Relaxed structures: I4/mmm Sr3Ti2O7(001) on Fd-3m Si(100)

5 cells of Sr3Ti2O7(001) on 5 of Si(100), with [210] along [01-3]; the film is strained by −1.4% and −1.4% in the plane and +1.2% along its normal. The learned potential PET-MAD placed the film on the substrate, for up to three pairs of terminations. DFT then relaxed up to 6 Å on each side of the interface, with the rest of the substrate held and the rest of the film rigid, and the same atoms of each slab alone.

The interface (10 H, 70 O, 85 Si, 30 Sr and 20 Ti atoms), relaxed in r2SCAN+rVV10:
215
Lattice="3.8403 7.6806 0 -7.6806 3.8403 0 0 0 57.6" pbc="T T F"
H -1.918 1.659 7.032
H -5.758 5.5 7.032
H -1.918 5.5 7.032
H 1.923 5.5 7.032
H -1.918 9.34 7.032
H -5.766 3.691 8.182
H -1.926 3.691 8.182
H -5.766 7.531 8.182
H -1.926 7.531 8.182
H 1.915 7.531 8.182
Si -1.92 2.223 8.405
Si -5.761 6.063 8.405
Si -1.92 6.063 8.405
Si 1.92 6.063 8.405
Si -1.92 9.904 8.405
Si -0.001 1.895 9.697
Si -3.842 5.736 9.697
Si -0.001 5.736 9.697
Si -3.842 9.576 9.697
Si -0.001 9.576 9.697
Si -3.84 3.818 11.053
Si 0 3.818 11.053
Si -3.84 7.658 11.053
Si 0 7.658 11.053
Si -3.84 11.498 11.053
Si -5.761 3.842 12.409
Si -1.921 3.842 12.409
Si 1.92 3.842 12.409
Si -1.921 7.683 12.409
Si 1.92 7.683 12.409
Si -1.92 1.92 13.764
Si -5.76 5.76 13.764
Si -1.92 5.76 13.764
Si 1.92 5.76 13.764
Si -1.92 9.601 13.764
Si -3.84 1.92 15.121
Si 0 1.92 15.121
Si -3.84 5.76 15.121
Si 0 5.76 15.121
Si -3.84 9.601 15.121
Si 0 0 16.479
Si -3.84 3.84 16.479
Si 0 3.84 16.479
Si -3.84 7.681 16.479
Si 0 7.681 16.479
Si -5.76 3.84 17.837
Si -1.92 3.84 17.837
Si 1.92 3.84 17.837
Si -1.92 7.681 17.837
Si 1.92 7.681 17.837
Si -1.92 1.92 19.195
Si -5.76 5.76 19.195
Si -1.92 5.76 19.195
Si 1.92 5.76 19.195
Si -1.92 9.601 19.195
Si -3.84 1.92 20.553
Si 0 1.92 20.553
Si -3.84 5.76 20.553
Si 0 5.76 20.553
Si -3.84 9.601 20.553
Si 0 0 21.91
Si -3.84 3.84 21.91
Si 0 3.84 21.91
Si -3.84 7.681 21.91
Si 0 7.681 21.91
Si -5.76 3.84 23.268
Si -1.92 3.84 23.268
Si 1.92 3.84 23.268
Si -1.92 7.681 23.268
Si 1.92 7.681 23.268
Si -1.92 1.92 24.626
Si -5.76 5.76 24.626
Si -1.92 5.76 24.626
Si 1.92 5.76 24.626
Si -1.92 9.601 24.626
Si -3.836 9.682 25.949
Si 0.003 1.977 25.958
Si -3.831 5.683 25.992
Si -0.023 5.779 26.043
Si 0.006 9.554 25.985
Si -3.82 7.711 27.182
Si -0.006 0.093 27.313
Si -3.846 3.73 27.417
Si -0.057 3.835 27.392
Si -0.038 7.703 27.44
Si -5.703 7.648 28.533
Si -5.811 3.815 28.749
Si 1.943 7.743 28.713
Si -2.038 7.791 28.754
Si -1.899 3.572 28.894
Si -2.84 5.659 29.267
Si 2.435 5.713 29.723
Si -5.092 5.789 29.775
Si -2.92 9.702 30.043
Si -1.182 1.687 30.308
O -2.675 9.754 31.701
O -1.787 1.555 31.904
Sr -1.17 4.189 32.358
Sr -6.459 4.941 32.419
Sr -3.511 7.247 32.353
Sr -0.359 9.538 32.443
O 1.406 3.789 32.475
O -3.75 4.483 32.483
Sr 1.753 6.466 32.531
O -0.837 6.781 32.459
O 3.438 7.6 34.031
O -4.608 8.804 34.236
O -0.034 2.564 34.332
O -5.431 3.373 34.301
Ti 1.5 3.776 34.268
Ti -3.843 4.542 34.289
Ti -0.834 6.844 34.299
O 0.756 8.015 34.323
O -1.98 8.428 34.324
O -2.666 2.958 34.392
O -4.998 6.08 34.374
Ti -1.544 1.456 34.486
O 0.343 5.317 34.465
O -2.333 5.697 34.478
Ti -3.108 9.934 34.5
O -1.505 1.369 36.317
Sr -1.173 4.211 36.334
Sr -3.495 7.161 36.338
Sr -0.399 9.531 36.347
O -3.161 9.978 36.311
O 1.528 3.765 36.381
O -3.891 4.492 36.386
Sr -6.465 5.002 36.361
Sr 1.793 6.393 36.375
O -0.793 6.906 36.387
O -0.028 2.615 38.333
O -2.717 3 38.333
O -5.404 3.383 38.333
O 0.355 5.304 38.333
O -2.332 5.688 38.333
O -5.022 6.072 38.333
O 3.427 7.608 38.333
O 0.741 7.992 38.333
O -1.949 8.376 38.333
O -4.636 8.76 38.333
Ti -1.563 1.465 38.358
Ti 1.509 3.769 38.358
Ti -3.867 4.537 38.358
Ti -0.795 6.841 38.358
Ti -3.099 9.914 38.358
Sr -1.179 4.154 40.165
Sr -6.556 4.922 40.165
Sr 1.893 6.458 40.165
Sr -3.483 7.226 40.165
Sr -0.411 9.53 40.165
O -1.564 1.464 40.339
O 1.508 3.768 40.339
O -3.868 4.537 40.339
O -0.796 6.841 40.339
O -3.1 9.913 40.339
O -1.18 4.15 42.658
O -6.556 4.918 42.658
O 1.892 6.455 42.658
O -3.484 7.223 42.658
O -0.412 9.527 42.658
Sr -1.563 1.466 42.831
Sr 1.509 3.77 42.831
Sr -3.867 4.538 42.831
Sr -0.795 6.842 42.831
Sr -3.099 9.915 42.831
Ti -1.179 4.153 44.638
Ti -6.556 4.921 44.638
Ti 1.893 6.457 44.638
Ti -3.483 7.225 44.638
Ti -0.411 9.529 44.638
O -0.03 2.615 44.663
O -2.716 2.999 44.665
O -5.406 3.383 44.663
O 0.356 5.303 44.665
O -2.334 5.687 44.663
O -5.02 6.071 44.665
O 3.429 7.607 44.665
O 0.738 7.991 44.663
O -1.948 8.375 44.665
O -4.638 8.759 44.663
Sr -1.558 1.467 46.609
Sr 1.514 3.771 46.609
O -1.181 4.15 46.622
Sr -3.863 4.539 46.609
O -6.557 4.918 46.622
O 1.891 6.454 46.622
Sr -0.79 6.843 46.609
O -3.485 7.222 46.622
O -0.413 9.526 46.622
Sr -3.095 9.915 46.609
O -0.03 2.613 48.605
O -2.716 2.997 48.605
O -5.406 3.381 48.605
Ti -1.176 4.153 48.642
Ti -6.553 4.921 48.642
O 0.356 5.301 48.605
O -2.334 5.685 48.605
O -5.021 6.069 48.605
Ti 1.896 6.457 48.642
Ti -3.48 7.226 48.642
O 3.428 7.606 48.605
O 0.738 7.989 48.605
O -1.948 8.374 48.605
O -4.638 8.757 48.605
Ti -0.408 9.53 48.642
Sr -1.558 1.467 50.391
Sr 1.514 3.771 50.391
Sr -3.862 4.539 50.391
Sr -0.79 6.843 50.391
Sr -3.094 9.915 50.391
O -1.181 4.149 50.572
O -6.557 4.917 50.572
O 1.891 6.453 50.572
O -3.485 7.221 50.572
O -0.413 9.525 50.572

The strained slab of I4/mmm Sr3Ti2O7(001) alone (70 O, 30 Sr and 20 Ti atoms), relaxed in r2SCAN+rVV10:
120
Lattice="3.8403 7.6806 0 -7.6806 3.8403 0 0 0 32" pbc="T T F"
O -1.555 1.471 6.922
O 1.518 3.775 6.922
O -3.859 4.543 6.922
O -0.787 6.847 6.922
O -3.091 9.919 6.922
Sr -1.171 4.161 7.106
Sr -6.548 4.93 7.106
Sr 1.9 6.464 7.106
Sr -3.477 7.233 7.106
Sr -0.404 9.537 7.106
Ti -1.556 1.473 8.855
O -0.019 2.623 8.893
O -2.707 3.007 8.892
O -5.395 3.391 8.892
Ti 1.516 3.777 8.856
Ti -3.86 4.545 8.855
O 0.365 5.311 8.893
O -2.323 5.695 8.893
O -5.011 6.079 8.893
Ti -0.788 6.849 8.855
O 3.437 7.615 8.892
O 0.749 7.999 8.893
O -1.939 8.383 8.893
O -4.627 8.767 8.893
Ti -3.092 9.921 8.855
O -1.555 1.471 10.87
O 1.517 3.775 10.87
Sr -1.171 4.161 10.883
O -3.86 4.543 10.87
Sr -6.548 4.928 10.883
Sr 1.901 6.465 10.883
O -0.787 6.848 10.87
Sr -3.475 7.233 10.883
Sr -0.403 9.537 10.883
O -3.091 9.92 10.87
O -0.019 2.623 12.834
O -2.709 3.007 12.834
O -5.396 3.391 12.834
O 0.363 5.311 12.834
O -2.323 5.695 12.834
O -5.013 6.079 12.834
O 3.435 7.615 12.834
O 0.749 7.999 12.834
O -1.941 8.383 12.834
O -4.627 8.767 12.834
Ti -1.555 1.472 12.86
Ti 1.518 3.776 12.86
Ti -3.859 4.545 12.86
Ti -0.787 6.849 12.86
Ti -3.091 9.921 12.86
Sr -1.171 4.161 14.666
Sr -6.547 4.929 14.666
Sr 1.901 6.465 14.666
Sr -3.475 7.233 14.666
Sr -0.403 9.537 14.666
O -1.556 1.472 14.84
O 1.517 3.776 14.84
O -3.86 4.544 14.84
O -0.787 6.848 14.84
O -3.092 9.92 14.84
O -1.171 4.157 17.16
O -6.548 4.926 17.16
O 1.901 6.462 17.16
O -3.476 7.23 17.16
O -0.403 9.534 17.16
Sr -1.555 1.473 17.332
Sr 1.518 3.777 17.332
Sr -3.859 4.545 17.332
Sr -0.787 6.849 17.332
Sr -3.091 9.922 17.332
Ti -1.171 4.16 19.139
Ti -6.547 4.928 19.139
Ti 1.902 6.464 19.139
Ti -3.475 7.232 19.139
Ti -0.403 9.536 19.139
O -0.021 2.622 19.164
O -2.707 3.006 19.166
O -5.398 3.39 19.164
O 0.365 5.31 19.166
O -2.325 5.694 19.164
O -5.011 6.078 19.166
O 3.437 7.614 19.166
O 0.747 7.998 19.164
O -1.939 8.383 19.166
O -4.63 8.766 19.164
Sr -1.55 1.474 21.11
Sr 1.522 3.778 21.11
O -1.172 4.157 21.123
Sr -3.854 4.546 21.11
O -6.549 4.925 21.123
O 1.9 6.461 21.123
Sr -0.782 6.85 21.11
O -3.477 7.229 21.123
O -0.404 9.533 21.123
Sr -3.086 9.923 21.11
O -0.021 2.62 23.106
O -2.708 3.005 23.106
O -5.398 3.388 23.106
Ti -1.168 4.16 23.143
Ti -6.544 4.928 23.143
O 0.364 5.309 23.106
O -2.326 5.692 23.106
O -5.012 6.077 23.106
Ti 1.904 6.465 23.143
Ti -3.472 7.233 23.143
O 3.437 7.613 23.106
O 0.747 7.996 23.106
O -1.94 8.381 23.106
O -4.63 8.764 23.106
Ti -0.4 9.537 23.143
Sr -1.55 1.474 24.892
Sr 1.522 3.778 24.892
Sr -3.854 4.546 24.892
Sr -0.782 6.85 24.892
Sr -3.086 9.923 24.892
O -1.173 4.156 25.073
O -6.549 4.924 25.073
O 1.9 6.46 25.073
O -3.477 7.228 25.073
O -0.405 9.532 25.073
